Relaxed structures: Rb2NaP

In Rb2NaP, every Rb atom was replaced by K or Cs. Each began in the structure of Rb2NaP, and the atoms and the lattice relaxed within its symmetry.

Rb2NaP (P63/mmc), relaxed in PBEsol (GPAW):
{"group": "P6_3/mmc", "cell": {"a": 5.264, "c": 11.014}, "sites": [["Na", "2b", 0, 0, 0.25], ["P", "2c", "1/3", "2/3", 0.25], ["Rb", "4f", "1/3", "2/3", 0.5882]]}

Rb2NaP (P63/mmc), relaxed in LDA (VASP):
{"group": "P6_3/mmc", "cell": {"a": 5.169, "c": 10.702}, "sites": [["Na", "2b", 0, 0, 0.25], ["P", "2c", "1/3", "2/3", 0.25], ["Rb", "4f", "1/3", "2/3", 0.5867]]}

Rb2NaP (P63/mmc), relaxed in vdW-DF3-opt2 (Quantum ESPRESSO):
{"group": "P6_3/mmc", "cell": {"a": 5.282, "c": 10.994}, "sites": [["Na", "2b", 0, 0, 0.25], ["P", "2c", "1/3", "2/3", 0.25], ["Rb", "4f", "1/3", "2/3", 0.5871]]}

Rb2NaP (P63/mmc), relaxed in B1WC (VASP):
{"group": "P6_3/mmc", "cell": {"a": 5.257, "c": 10.996}, "sites": [["Na", "2b", 0, 0, 0.25], ["P", "2c", "1/3", "2/3", 0.25], ["Rb", "4f", "1/3", "2/3", 0.5883]]}

Rb2NaP (P63/mmc), relaxed in BLYP+D3(BJ) (SIESTA):
{"group": "P6_3/mmc", "cell": {"a": 5.206, "c": 10.882}, "sites": [["Na", "2b", 0, 0, 0.25], ["P", "2c", "1/3", "2/3", 0.25], ["Rb", "4f", "1/3", "2/3", 0.5859]]}

K2NaP (P63/mmc), relaxed in r2SCAN (GPAW):
{"group": "P6_3/mmc", "cell": {"a": 5.201, "c": 10.27}, "sites": [["K", "4f", "1/3", "2/3", 0.5855], ["Na", "2b", 0, 0, 0.25], ["P", "2c", "1/3", "2/3", 0.25]]}

K2NaP (P63/mmc), relaxed in B1WC (VASP):
{"group": "P6_3/mmc", "cell": {"a": 5.18, "c": 10.246}, "sites": [["K", "4f", "1/3", "2/3", 0.5857], ["Na", "2b", 0, 0, 0.25], ["P", "2c", "1/3", "2/3", 0.25]]}

K2NaP (P63/mmc), relaxed in HSE06 (VASP):
{"group": "P6_3/mmc", "cell": {"a": 5.214, "c": 10.377}, "sites": [["K", "4f", "1/3", "2/3", 0.5862], ["Na", "2b", 0, 0, 0.25], ["P", "2c", "1/3", "2/3", 0.25]]}

K2NaP (P63/mmc), relaxed in BLYP+D3(BJ) (SIESTA):
{"group": "P6_3/mmc", "cell": {"a": 5.08, "c": 9.997}, "sites": [["K", "4f", "1/3", "2/3", 0.5839], ["Na", "2b", 0, 0, 0.25], ["P", "2c", "1/3", "2/3", 0.25]]}

Cs2NaP (P63/mmc), relaxed in PBEsol (GPAW) (doubtful):
{"group": "P6_3/mmc", "cell": {"a": 5.198, "c": 12.948}, "sites": [["Cs", "4f", "1/3", "2/3", 0.5992], ["Na", "2b", 0, 0, 0.25], ["P", "2c", "1/3", "2/3", 0.25]]}

Cs2NaP (P63/mmc), relaxed in LDA (VASP) (doubtful: it relaxed to a cell whose proportions differ from the given one's by over 8%):
{"group": "P6_3/mmc", "cell": {"a": 5.184, "c": 11.838}, "sites": [["Cs", "4f", "1/3", "2/3", 0.5915], ["Na", "2b", 0, 0, 0.25], ["P", "2c", "1/3", "2/3", 0.25]]}

Cs2NaP (P63/mmc), relaxed in vdW-DF3-opt2 (Quantum ESPRESSO):
{"group": "P6_3/mmc", "cell": {"a": 5.255, "c": 12.553}, "sites": [["Cs", "4f", "1/3", "2/3", 0.5949], ["Na", "2b", 0, 0, 0.25], ["P", "2c", "1/3", "2/3", 0.25]]}

Cs2NaP (P63/mmc), relaxed in B1WC (VASP):
{"group": "P6_3/mmc", "cell": {"a": 5.217, "c": 12.688}, "sites": [["Cs", "4f", "1/3", "2/3", 0.5976], ["Na", "2b", 0, 0, 0.25], ["P", "2c", "1/3", "2/3", 0.25]]}

Cs2NaP (P63/mmc), relaxed in HSE06 (VASP) (doubtful: it relaxed to a cell whose proportions differ from the given one's by over 8%):
{"group": "P6_3/mmc", "cell": {"a": 5.158, "c": 15.033}, "sites": [["Cs", "4f", "1/3", "2/3", 0.6137], ["Na", "2b", 0, 0, 0.25], ["P", "2c", "1/3", "2/3", 0.25]]}

Cs2NaP (P63/mmc), relaxed in BLYP+D3(BJ) (SIESTA):
{"group": "P6_3/mmc", "cell": {"a": 5.218, "c": 12.515}, "sites": [["Cs", "4f", "1/3", "2/3", 0.5934], ["Na", "2b", 0, 0, 0.25], ["P", "2c", "1/3", "2/3", 0.25]]}

Cs2NaP (P63/mmc), held on the lattice of Rb2NaP, relaxed in PBEsol (GPAW):
{"group": "P6_3/mmc", "cell": {"a": 5.264, "c": 11.015}, "sites": [["Cs", "4f", "1/3", "2/3", 0.5863], ["Na", "2b", 0, 0, 0.25], ["P", "2c", "1/3", "2/3", 0.25]]}

Cs2NaP (P63/mmc), held on the lattice of Rb2NaP, relaxed in r2SCAN (GPAW):
{"group": "P6_3/mmc", "cell": {"a": 5.306, "c": 11.13}, "sites": [["Cs", "4f", "1/3", "2/3", 0.5862], ["Na", "2b", 0, 0, 0.25], ["P", "2c", "1/3", "2/3", 0.25]]}

Cs2NaP (P63/mmc), held on the lattice of Rb2NaP, relaxed in B1WC (VASP):
{"group": "P6_3/mmc", "cell": {"a": 5.256, "c": 10.997}, "sites": [["Cs", "4f", "1/3", "2/3", 0.5863], ["Na", "2b", 0, 0, 0.25], ["P", "2c", "1/3", "2/3", 0.25]]}

Cs2NaP (P63/mmc), held on the lattice of Rb2NaP, relaxed in HSE06 (VASP):
{"group": "P6_3/mmc", "cell": {"a": 5.294, "c": 11.282}, "sites": [["Cs", "4f", "1/3", "2/3", 0.5877], ["Na", "2b", 0, 0, 0.25], ["P", "2c", "1/3", "2/3", 0.25]]}

Cs2NaP (P63/mmc), held on the lattice of Rb2NaP, relaxed in BLYP+D3(BJ) (SIESTA):
{"group": "P6_3/mmc", "cell": {"a": 5.206, "c": 10.882}, "sites": [["Cs", "4f", "1/3", "2/3", 0.5852], ["Na", "2b", 0, 0, 0.25], ["P", "2c", "1/3", "2/3", 0.25]]}
